Relaxed structures: Fddd TiSi2(111) on I4/mmm Y2BiO2(101)

5 cells of TiSi2(111) on 4 of Y2BiO2(101), with [2-1-1] along [1-1-1]; the film is strained by +0.5% and −4.9% in the plane and +1.1% along its normal. The learned potential PET-MAD placed the film on the substrate, for up to three pairs of terminations. DFT then relaxed up to 6 Å on each side of the interface, with the rest of the substrate held and the rest of the film rigid, and the same atoms of each slab alone.

The interface (16 Bi, 32 O, 80 Si, 40 Ti and 32 Y atoms), relaxed in r2SCAN+rVV10:
200
Lattice="1.9276 6.9724 0 -13.4931 6.9724 0 0 0 43.2" pbc="T T F"
Bi -3.864 3.973 7.25
Bi -0.009 3.973 7.25
Bi -9.646 10.945 7.25
Bi -5.791 10.945 7.25
O -0.005 0.376 7.397
O -9.643 7.349 7.397
O -5.787 7.349 7.397
O -1.932 7.349 7.397
Y -1.935 1.336 7.668
Y -11.573 8.308 7.668
Y -7.718 8.308 7.668
Y -3.863 8.308 7.668
Y -9.642 5.921 9.057
Y -5.787 5.921 9.057
Y -1.931 5.921 9.057
Y -11.569 12.894 9.057
O -11.568 6.997 9.379
O -7.713 6.997 9.379
O -3.858 6.997 9.379
O -0.003 6.997 9.379
Bi -3.851 3.166 10.261
Bi 0.005 3.166 10.261
Bi -9.633 10.138 10.261
Bi -5.778 10.138 10.261
O -9.64 6.437 11.239
O -5.785 6.437 11.239
O -1.929 6.437 11.239
O -11.568 13.41 11.239
Y -11.57 7.497 11.555
Y -7.714 7.497 11.555
Y -3.859 7.497 11.555
Y -0.004 7.497 11.555
Y -5.783 4.825 12.774
Y -1.928 4.825 12.774
Y -11.566 11.798 12.774
Y -7.71 11.798 12.774
O -7.71 5.884 13.078
O -3.855 5.884 13.078
O 0 5.884 13.078
O -9.638 12.857 13.078
Bi -3.855 2.132 14.005
Bi 0 2.132 14.005
Bi -9.638 9.104 14.005
Bi -5.783 9.104 14.005
O -9.638 5.351 14.931
O -5.783 5.351 14.931
O -1.928 5.351 14.931
O -11.566 12.324 14.931
Y -11.566 6.41 15.235
Y -7.71 6.41 15.235
Y -3.855 6.41 15.235
Y 0 6.41 15.235
Y -5.784 3.719 16.427
Y -7.728 10.696 16.404
Y -1.914 3.742 16.49
Y -11.573 10.7 16.473
O -7.714 4.784 16.768
O -3.849 4.783 16.824
O 0.012 4.78 16.832
O -9.663 11.759 16.786
Bi -0.036 1.002 17.806
Bi -5.759 7.892 17.786
Bi -1.715 7.898 17.83
Bi -9.848 7.929 17.891
O -5.828 4.224 18.64
O -7.712 11.233 18.58
O -11.561 11.172 18.725
O -1.912 4.206 18.753
Y -7.735 5.344 18.867
Y -3.862 5.261 18.935
Y -9.652 12.318 18.906
Y 0.014 5.213 19.033
Y -7.725 9.425 19.822
Y -4.032 9.435 19.953
Y -1.861 2.446 20.162
O -3.937 3.484 20.335
Y -11.514 9.562 20.257
O -9.528 10.663 20.418
O -5.862 10.674 20.448
O 0.033 3.506 20.715
Si -13.361 7.19 21.143
Si -0.219 6.628 21.722
Si -6.529 7.331 21.846
Si -8.778 11.263 21.877
Si -4.29 3.442 22.004
Si -6.204 11.029 22.147
Si -4.213 6.941 22.347
Ti -0.086 3.715 22.741
Si -10.001 8.357 22.68
Si -11.842 12.44 22.716
Ti -11.529 6.444 22.855
Si -2.316 2.77 22.961
Ti -5.87 5.073 22.998
Ti -2.02 7.887 22.952
Ti -7.724 9.226 23.083
Ti -4.708 9.336 23.631
Ti -0.844 0.916 23.728
Ti -2.864 5.132 23.73
Ti -8.495 6.468 23.719
Ti -10.417 10.669 23.854
Si -12.04 8.807 24.042
Si -0.508 5.967 24.187
Si -6.185 7.383 24.279
Si -8.087 11.544 24.293
Si -4.357 3.19 24.408
Si -1.218 3.264 25.135
Si -7.052 4.636 25.133
Si -3.205 7.436 25.096
Si -10.859 13.013 25.09
Si -8.98 8.794 25.164
Si 1.076 4.167 25.372
Si -4.747 5.568 25.401
Si -10.499 6.935 25.376
Si -0.867 8.345 25.377
Si -6.64 9.738 25.396
Si 0.218 1.406 26.266
Si -1.735 5.614 26.325
Si -7.501 6.998 26.33
Si -9.426 11.191 26.323
Si -3.664 9.784 26.41
Ti -3.222 3.637 26.69
Ti -9.003 5.039 26.698
Ti 0.624 6.436 26.652
Ti -5.151 7.822 26.696
Ti -10.952 9.23 26.664
Ti -0.188 3.731 27.588
Ti -5.97 5.125 27.588
Ti -11.753 6.52 27.588
Ti -2.115 7.914 27.588
Ti -7.898 9.309 27.588
Si -1.694 1.777 27.943
Si -3.622 5.96 27.943
Si -9.404 7.354 27.943
Si -5.549 10.143 27.943
Si -11.332 11.538 27.943
Si -4.45 3.223 28.877
Si -0.595 6.012 28.877
Si -6.378 7.406 28.877
Si -12.161 8.801 28.877
Si -8.306 11.59 28.877
Si -2.168 4.146 29.144
Si -7.95 5.54 29.144
Si 1.688 6.935 29.144
Si -4.095 8.329 29.144
Si -9.878 9.724 29.144
Si 0.863 4.199 30.069
Si -4.92 5.593 30.069
Si -10.703 6.988 30.069
Si -1.065 8.382 30.069
Si -6.848 9.777 30.069
Ti -0.648 2.247 30.431
Ti -6.43 3.641 30.431
Ti -2.575 6.43 30.431
Ti -8.358 7.824 30.431
Ti -10.286 12.008 30.431
Ti -3.378 3.727 31.317
Ti -9.16 5.122 31.317
Ti 0.477 6.516 31.317
Ti -5.305 7.911 31.317
Ti -11.088 9.305 31.317
Si -1.001 4.555 31.658
Si -6.784 5.949 31.658
Si -12.567 7.344 31.658
Si -2.929 8.738 31.658
Si -8.712 10.133 31.658
Si -1.892 1.827 32.627
Si -3.82 6.011 32.627
Si -9.603 7.405 32.627
Si -5.748 10.194 32.627
Si -11.53 11.589 32.627
Si 0.422 2.728 32.892
Si -5.361 4.123 32.892
Si -1.505 6.912 32.892
Si -7.288 8.306 32.892
Si -9.216 12.49 32.892
Si -2.35 4.208 33.651
Si -8.133 5.603 33.651
Si 1.505 6.997 33.651
Si -4.278 8.392 33.651
Si -10.06 9.786 33.651
Ti -3.859 2.23 34.261
Ti -0.004 5.019 34.261
Ti -5.786 6.413 34.261
Ti -11.569 7.808 34.261
Ti -7.714 10.597 34.261
Ti -0.823 2.31 35.038
Ti -6.606 3.705 35.038
Ti -2.751 6.493 35.038
Ti -8.533 7.888 35.038
Ti -10.461 12.071 35.038
Si -4.352 4.595 35.416
Si -10.135 5.989 35.416
Si -0.497 7.384 35.416
Si -6.28 8.778 35.416
Si -12.063 10.173 35.416
Si -2.094 4.21 36.017
Si -7.877 5.605 36.017
Si 1.761 6.999 36.017
Si -4.022 8.394 36.017
Si -9.805 9.788 36.017

The strained slab of Fddd TiSi2(111) alone (80 Si and 40 Ti atoms), relaxed in r2SCAN+rVV10:
120
Lattice="1.9276 6.9724 0 -13.4931 6.9724 0 0 0 28" pbc="T T F"
Si -4.493 3.258 6.952
Si -0.637 6.046 6.952
Si -6.42 7.441 6.952
Si -12.203 8.836 6.952
Si -8.348 11.624 6.952
Si -2.244 2.836 7.559
Si -8.026 4.231 7.559
Si -4.171 7.02 7.559
Si -9.954 8.414 7.559
Si -11.881 12.598 7.559
Ti 0 3.729 7.953
Ti -5.783 5.124 7.953
Ti -11.566 6.518 7.953
Ti -1.928 7.913 7.953
Ti -7.71 9.307 7.953
Ti -0.85 0.975 8.696
Ti -2.778 5.158 8.696
Ti -8.561 6.553 8.696
Ti -4.705 9.342 8.696
Ti -10.488 10.736 8.696
Si -4.304 3.225 9.317
Si -0.449 6.014 9.317
Si -6.232 7.408 9.317
Si -12.014 8.803 9.317
Si -8.159 11.592 9.317
Si -1.274 3.275 10.088
Si -7.056 4.67 10.088
Si -3.201 7.459 10.088
Si -8.984 8.853 10.088
Si -10.912 13.037 10.088
Si 1.048 4.192 10.379
Si -4.734 5.587 10.379
Si -10.517 6.981 10.379
Si -0.879 8.376 10.379
Si -6.662 9.77 10.379
Si 0.176 1.454 11.333
Si -1.751 5.638 11.333
Si -7.534 7.032 11.333
Si -3.679 9.821 11.333
Si -9.462 11.216 11.333
Ti -3.238 3.671 11.671
Ti -9.021 5.065 11.671
Ti 0.617 6.46 11.671
Ti -5.166 7.854 11.671
Ti -10.949 9.248 11.671
Ti -0.205 3.764 12.579
Ti -5.988 5.158 12.579
Ti -11.77 6.553 12.579
Ti -2.132 7.947 12.579
Ti -7.915 9.342 12.579
Si -1.711 1.81 12.934
Si -3.639 5.993 12.934
Si -9.421 7.388 12.934
Si -5.566 10.177 12.934
Si -11.349 11.571 12.934
Si -4.468 3.256 13.868
Si -0.613 6.045 13.868
Si -6.395 7.44 13.868
Si -12.178 8.834 13.868
Si -8.323 11.623 13.868
Si -2.185 4.179 14.136
Si -7.968 5.574 14.136
Si 1.67 6.968 14.136
Si -4.112 8.362 14.136
Si -9.895 9.757 14.136
Si 0.846 4.232 15.061
Si -4.937 5.626 15.061
Si -10.72 7.021 15.061
Si -1.082 8.415 15.061
Si -6.865 9.81 15.061
Ti -0.665 2.28 15.422
Ti -6.448 3.674 15.422
Ti -2.592 6.463 15.422
Ti -8.375 7.858 15.422
Ti -10.303 12.041 15.422
Ti -3.395 3.76 16.308
Ti -9.178 5.155 16.308
Ti 0.46 6.549 16.308
Ti -5.322 7.944 16.308
Ti -11.105 9.338 16.308
Si -1.018 4.588 16.649
Si -6.801 5.983 16.649
Si -12.584 7.377 16.649
Si -2.946 8.772 16.649
Si -8.729 10.166 16.649
Si -1.91 1.86 17.619
Si -3.837 6.044 17.619
Si -9.62 7.438 17.619
Si -5.765 10.227 17.619
Si -11.548 11.622 17.619
Si 0.405 2.761 17.883
Si -5.378 4.156 17.883
Si -1.522 6.945 17.883
Si -7.305 8.339 17.883
Si -9.233 12.523 17.883
Si -2.367 4.241 18.642
Si -8.15 5.636 18.642
Si 1.488 7.03 18.642
Si -4.295 8.425 18.642
Si -10.078 9.819 18.642
Ti -3.876 2.263 19.253
Ti -0.021 5.052 19.253
Ti -5.804 6.447 19.253
Ti -11.586 7.841 19.253
Ti -7.731 10.63 19.253
Ti -0.84 2.343 20.03
Ti -6.623 3.738 20.03
Ti -2.768 6.527 20.03
Ti -8.551 7.921 20.03
Ti -10.478 12.105 20.03
Si -4.37 4.628 20.407
Si -10.152 6.022 20.407
Si -0.514 7.417 20.407
Si -6.297 8.811 20.407
Si -12.08 10.206 20.407
Si -2.112 4.244 21.008
Si -7.894 5.638 21.008
Si 1.744 7.033 21.008
Si -4.039 8.427 21.008
Si -9.822 9.822 21.008

The interface (16 Bi, 32 O, 80 Si, 40 Ti and 32 Y atoms), relaxed in r2SCAN+rVV10:
200
Lattice="1.9276 6.9724 0 -13.4931 6.9724 0 0 0 43.2" pbc="T T F"
O -11.566 6.401 6.998
O -7.711 6.401 6.998
O -3.856 6.401 6.998
O -0.001 6.401 6.998
Y -9.637 5.435 7.055
Y -5.781 5.435 7.055
Y -1.926 5.435 7.055
Y -11.564 12.407 7.055
Bi -3.859 2.951 8.319
Bi -0.004 2.951 8.319
Bi -9.641 9.923 8.319
Bi -5.786 9.923 8.319
O -9.639 6.26 8.977
O -5.784 6.26 8.977
O -1.928 6.26 8.977
O -11.566 13.233 8.977
Y -11.568 7.319 9.139
Y -7.713 7.319 9.139
Y -3.858 7.319 9.139
Y -0.003 7.319 9.139
Y -5.783 4.755 10.629
Y -1.928 4.755 10.629
Y -11.566 11.728 10.629
Y -7.711 11.728 10.629
O -7.711 5.885 10.848
O -3.856 5.885 10.848
O -0.001 5.885 10.848
O -9.639 12.857 10.848
Bi -3.855 2.132 11.799
Bi 0 2.132 11.799
Bi -9.638 9.104 11.799
Bi -5.783 9.104 11.799
O -9.638 5.351 12.725
O -5.783 5.351 12.725
O -1.928 5.351 12.725
O -11.566 12.324 12.725
Y -11.566 6.41 13.03
Y -7.71 6.41 13.03
Y -3.855 6.41 13.03
Y 0 6.41 13.03
Y -5.783 3.76 14.273
Y -1.928 3.76 14.273
Y -11.566 10.732 14.273
Y -7.71 10.732 14.273
O -7.71 4.819 14.578
O -3.855 4.819 14.578
O 0 4.819 14.578
O -9.638 11.791 14.578
Bi -9.604 8.088 15.342
Bi -0.166 1.136 15.437
Bi -5.593 8.056 15.486
Bi -1.963 8.075 15.526
O -7.697 11.234 16.395
O -11.575 11.317 16.423
O -5.773 4.278 16.466
O -1.921 4.333 16.455
Y -7.719 5.297 16.748
Y -3.863 5.382 16.704
Y 0.005 5.44 16.671
Y -9.604 12.404 16.65
Y -7.785 9.656 17.948
Y -1.879 2.832 18.122
Y -3.81 9.698 18.076
Y -11.562 9.861 18.101
O -9.588 10.841 18.189
O -3.816 3.855 18.312
O -0.015 3.994 18.343
O -5.854 10.645 18.323
Bi -13.298 7.28 18.932
Bi -9.439 7.088 18.972
Bi -6.123 7.066 19.307
Bi -2.054 7.23 19.557
O -11.477 10.75 20.095
O -5.738 3.404 20.15
Y -9.629 11.791 20.155
O -1.913 3.522 20.306
Y -3.984 4.64 20.335
Y 0.247 4.897 20.32
O -7.994 10.214 20.336
Y -5.823 10.959 20.49
Si -1.542 3.435 21.955
Si -8.477 9.809 21.963
Si -6.444 5.975 22.083
Si -12.519 6.974 22.077
Si -2.937 8.253 22.166
Si -8.868 5.903 22.833
Si 0.649 7.301 22.783
Si -10.815 10.112 22.825
Si -5.135 8.7 22.897
Si -3.219 4.521 23.141
Ti -1.587 6.357 23.138
Ti 0.311 2.296 23.219
Ti -5.548 3.708 23.213
Ti -7.48 7.938 23.27
Ti -9.305 12.061 23.291
Ti -2.784 2.163 23.99
Ti 1.162 4.988 23.986
Ti -4.699 6.405 24.041
Ti -10.46 7.773 23.96
Ti -6.643 10.555 24.029
Si -1.182 4.119 24.532
Si -7.053 5.533 24.524
Si -12.802 6.946 24.545
Si -3.187 8.339 24.59
Si -8.995 9.73 24.554
Si -0.392 6.865 25.331
Si -4.298 4.088 25.418
Si -10.034 5.49 25.408
Si -6.206 8.271 25.414
Si -11.956 9.66 25.372
Si -0.798 1.779 25.645
Si -2.704 5.953 25.639
Si -8.523 7.378 25.683
Si -4.672 10.156 25.661
Si -10.427 11.555 25.676
Si 0.061 4.52 26.61
Si -5.729 5.913 26.596
Si -11.509 7.304 26.61
Si -1.846 8.682 26.603
Si -7.667 10.095 26.609
Ti -2.288 3.689 26.943
Ti -8.078 5.082 26.962
Ti 1.557 6.481 26.954
Ti -4.217 7.87 26.95
Ti -10.014 9.272 26.966
Ti 0.449 2.208 27.864
Ti -5.333 3.602 27.864
Ti -1.478 6.391 27.864
Ti -7.261 7.786 27.864
Ti -9.189 11.969 27.864
Si -1.899 1.373 28.218
Si -3.827 5.557 28.218
Si -9.61 6.951 28.218
Si -5.755 9.74 28.218
Si -11.537 11.135 28.218
Si -1.07 4.11 29.153
Si -6.853 5.505 29.153
Si -12.636 6.899 29.153
Si -2.998 8.294 29.153
Si -8.781 9.688 29.153
Si -3.353 3.187 29.42
Si 0.502 5.976 29.42
Si -5.281 7.371 29.42
Si -11.064 8.765 29.42
Si -7.208 11.554 29.42
Si -0.601 1.74 30.345
Si -2.529 5.923 30.345
Si -8.311 7.318 30.345
Si -4.456 10.107 30.345
Si -10.239 11.501 30.345
Ti 0.909 3.692 30.706
Ti -4.873 5.087 30.706
Ti -10.656 6.481 30.706
Ti -1.018 7.876 30.706
Ti -6.801 9.27 30.706
Ti -2.143 3.606 31.592
Ti -7.926 5.001 31.592
Ti 1.712 6.395 31.592
Ti -4.071 7.79 31.592
Ti -9.854 9.184 31.592
Si -4.52 2.778 31.934
Si -0.665 5.567 31.934
Si -6.447 6.962 31.934
Si -12.23 8.356 31.934
Si -8.375 11.145 31.934
Si -1.701 1.323 32.903
Si -3.629 5.506 32.903
Si -9.411 6.9 32.903
Si -5.556 9.689 32.903
Si -11.339 11.084 32.903
Si -0.16 3.21 33.167
Si -5.943 4.605 33.167
Si -2.088 7.394 33.167
Si -7.871 8.788 33.167
Si -9.798 12.972 33.167
Si -3.171 3.125 33.927
Si 0.684 5.914 33.927
Si -5.098 7.308 33.927
Si -10.881 8.703 33.927
Si -7.026 11.492 33.927
Ti -1.662 5.103 34.537
Ti -7.445 6.498 34.537
Ti -13.228 7.892 34.537
Ti -3.59 9.287 34.537
Ti -9.372 10.681 34.537
Ti -4.698 5.023 35.314
Ti -10.481 6.418 35.314
Ti -0.843 7.812 35.314
Ti -6.626 9.207 35.314
Ti -12.408 10.601 35.314
Si -1.169 2.738 35.692
Si -6.951 4.133 35.692
Si -3.096 6.922 35.692
Si -8.879 8.316 35.692
Si -10.806 12.5 35.692
Si -3.426 3.123 36.293
Si 0.429 5.912 36.293
Si -5.354 7.306 36.293
Si -11.137 8.701 36.293
Si -7.282 11.49 36.293

The interface (16 Bi, 32 O, 80 Si, 40 Ti and 32 Y atoms), relaxed in r2SCAN+rVV10:
200
Lattice="1.9276 6.9724 0 -13.4931 6.9724 0 0 0 43.2" pbc="T T F"
O -0.004 0.624 6.864
O -9.642 7.597 6.864
O -5.787 7.597 6.864
O -1.931 7.597 6.864
Y -1.932 1.561 7.315
Y -11.57 8.534 7.315
Y -7.714 8.534 7.315
Y -3.859 8.534 7.315
Y -9.641 6.002 8.506
Y -5.786 6.002 8.506
Y -1.93 6.002 8.506
Y -11.568 12.975 8.506
O -11.569 7.028 8.779
O -7.714 7.028 8.779
O -3.858 7.028 8.779
O -0.003 7.028 8.779
Bi -3.868 3.346 9.404
Bi -0.013 3.346 9.404
Bi -9.651 10.319 9.404
Bi -5.796 10.319 9.404
O -9.64 6.5 10.624
O -5.785 6.5 10.624
O -1.93 6.5 10.624
O -11.567 13.472 10.624
Y -11.568 7.558 11.02
Y -7.713 7.558 11.02
Y -3.858 7.558 11.02
Y -0.003 7.558 11.02
Y -5.783 4.825 12.158
Y -1.928 4.825 12.158
Y -11.566 11.798 12.158
Y -7.71 11.798 12.158
O -7.71 5.884 12.463
O -3.855 5.884 12.463
O 0 5.884 12.463
O -9.638 12.857 12.463
Bi -3.855 2.132 13.389
Bi 0 2.132 13.389
Bi -9.638 9.104 13.389
Bi -5.783 9.104 13.389
O -9.638 5.351 14.315
O -5.783 5.351 14.315
O -1.928 5.351 14.315
O -11.566 12.324 14.315
Y -11.566 6.41 14.62
Y -7.71 6.41 14.62
Y -3.855 6.41 14.62
Y 0 6.41 14.62
Y -5.805 3.731 15.853
Y -1.921 3.732 15.866
Y -11.539 10.708 15.868
Y -7.721 10.702 15.873
O -3.864 4.791 16.134
O -7.74 4.78 16.173
O 0.031 4.793 16.158
O -9.625 11.788 16.164
Bi -1.972 8.099 16.898
Bi 0.247 1.083 17.169
Bi -6.092 8.026 17.171
Bi -9.463 8.027 17.282
O -5.807 4.214 18.009
O -1.916 4.236 18.018
O -11.487 11.222 18.062
O -7.77 11.184 18.09
Y -3.859 5.28 18.29
Y 0.011 5.322 18.306
Y -9.62 12.322 18.307
Y -7.74 5.254 18.351
Y -11.617 9.813 19.738
Y -3.853 9.806 19.727
Y -1.912 2.934 19.829
Y -7.618 9.723 19.782
O -3.864 3.833 19.902
O 0.033 3.869 19.899
O -5.786 10.707 19.931
Bi -1.976 7.266 20.073
Bi -0.067 0.183 20.341
O -9.646 10.909 20.3
Bi -5.598 6.908 20.531
Bi -9.911 6.895 20.664
Si -9.163 11.452 21.88
Si -7.664 7.618 22.004
Si -1.012 6.233 22.384
Si -12.708 8.947 22.364
Si -4.704 3.712 22.455
Si -2.507 3.142 22.987
Si -8.496 4.558 23.038
Si 1.256 5.921 23.016
Si -4.536 7.392 23.051
Si -10.367 8.718 23.061
Ti -11.823 6.697 23.236
Ti -6.188 5.51 23.268
Ti -2.228 8.235 23.33
Ti -0.276 3.999 23.36
Ti -8.069 9.64 23.393
Ti -3.041 5.477 24.14
Ti -4.918 9.73 24.135
Ti -1.132 1.282 24.152
Ti -8.836 6.887 24.207
Ti -10.756 11.051 24.158
Si -6.495 7.814 24.519
Si -8.424 11.921 24.647
Si -0.714 6.324 24.743
Si -12.271 9.116 24.724
Si -4.553 3.527 24.782
Si -1.531 3.594 25.514
Si -7.317 5.022 25.492
Si -3.46 7.786 25.509
Si -9.246 9.179 25.545
Si -11.153 13.365 25.494
Si -3.065 1.721 25.797
Si 0.79 4.505 25.794
Si -5.029 5.931 25.764
Si -10.784 7.294 25.806
Si -6.916 10.104 25.783
Si -5.884 3.192 26.746
Si -2.018 5.974 26.749
Si -7.766 7.371 26.705
Si -9.708 11.548 26.732
Si -0.081 1.779 26.755
Ti -3.506 4.011 27.076
Ti -9.28 5.41 27.076
Ti 0.355 6.788 27.08
Ti -5.433 8.194 27.073
Ti -11.218 9.586 27.091
Ti -0.466 4.095 27.989
Ti -6.249 5.489 27.989
Ti -12.031 6.884 27.989
Ti -2.393 8.278 27.989
Ti -8.176 9.672 27.989
Si -1.972 2.14 28.344
Si -3.9 6.324 28.344
Si -9.683 7.718 28.344
Si -5.827 10.507 28.344
Si -11.61 11.902 28.344
Si -4.729 3.587 29.279
Si -0.874 6.376 29.279
Si -6.657 7.77 29.279
Si -12.439 9.165 29.279
Si -8.584 11.954 29.279
Si -0.518 0.326 29.546
Si -2.446 4.51 29.546
Si -8.229 5.904 29.546
Si -4.374 8.693 29.546
Si -10.156 10.088 29.546
Si -3.271 1.774 30.471
Si 0.584 4.562 30.471
Si -5.198 5.957 30.471
Si -10.981 7.352 30.471
Si -7.126 10.14 30.471
Ti -0.926 2.61 30.832
Ti -6.709 4.005 30.832
Ti -2.854 6.794 30.832
Ti -8.636 8.188 30.832
Ti -10.564 12.372 30.832
Ti -3.656 4.091 31.718
Ti -9.439 5.485 31.718
Ti 0.199 6.88 31.718
Ti -5.584 8.274 31.718
Ti -11.366 9.669 31.718
Si -1.28 4.919 32.06
Si -7.062 6.313 32.06
Si -12.845 7.708 32.06
Si -3.207 9.102 32.06
Si -8.99 10.497 32.06
Si -2.171 2.191 33.029
Si -4.098 6.375 33.029
Si -9.881 7.769 33.029
Si -6.026 10.558 33.029
Si -11.809 11.952 33.029
Si 0.144 3.092 33.293
Si -5.639 4.487 33.293
Si -1.784 7.276 33.293
Si -7.567 8.67 33.293
Si -9.494 12.854 33.293
Si -0.701 0.389 34.053
Si -2.628 4.572 34.053
Si -8.411 5.966 34.053
Si -4.556 8.755 34.053
Si -10.339 10.15 34.053
Ti -4.137 2.594 34.663
Ti -0.282 5.383 34.663
Ti -6.065 6.777 34.663
Ti -11.848 8.172 34.663
Ti -7.992 10.961 34.663
Ti -1.101 2.674 35.44
Ti -6.884 4.068 35.44
Ti -3.029 6.857 35.44
Ti -8.812 8.252 35.44
Ti -10.739 12.435 35.44
Si -4.631 4.959 35.818
Si -10.414 6.353 35.818
Si -0.776 7.748 35.818
Si -6.558 9.142 35.818
Si -12.341 10.537 35.818
Si -0.445 0.391 36.418
Si -2.373 4.574 36.418
Si -8.155 5.969 36.418
Si -4.3 8.758 36.418
Si -10.083 10.152 36.418
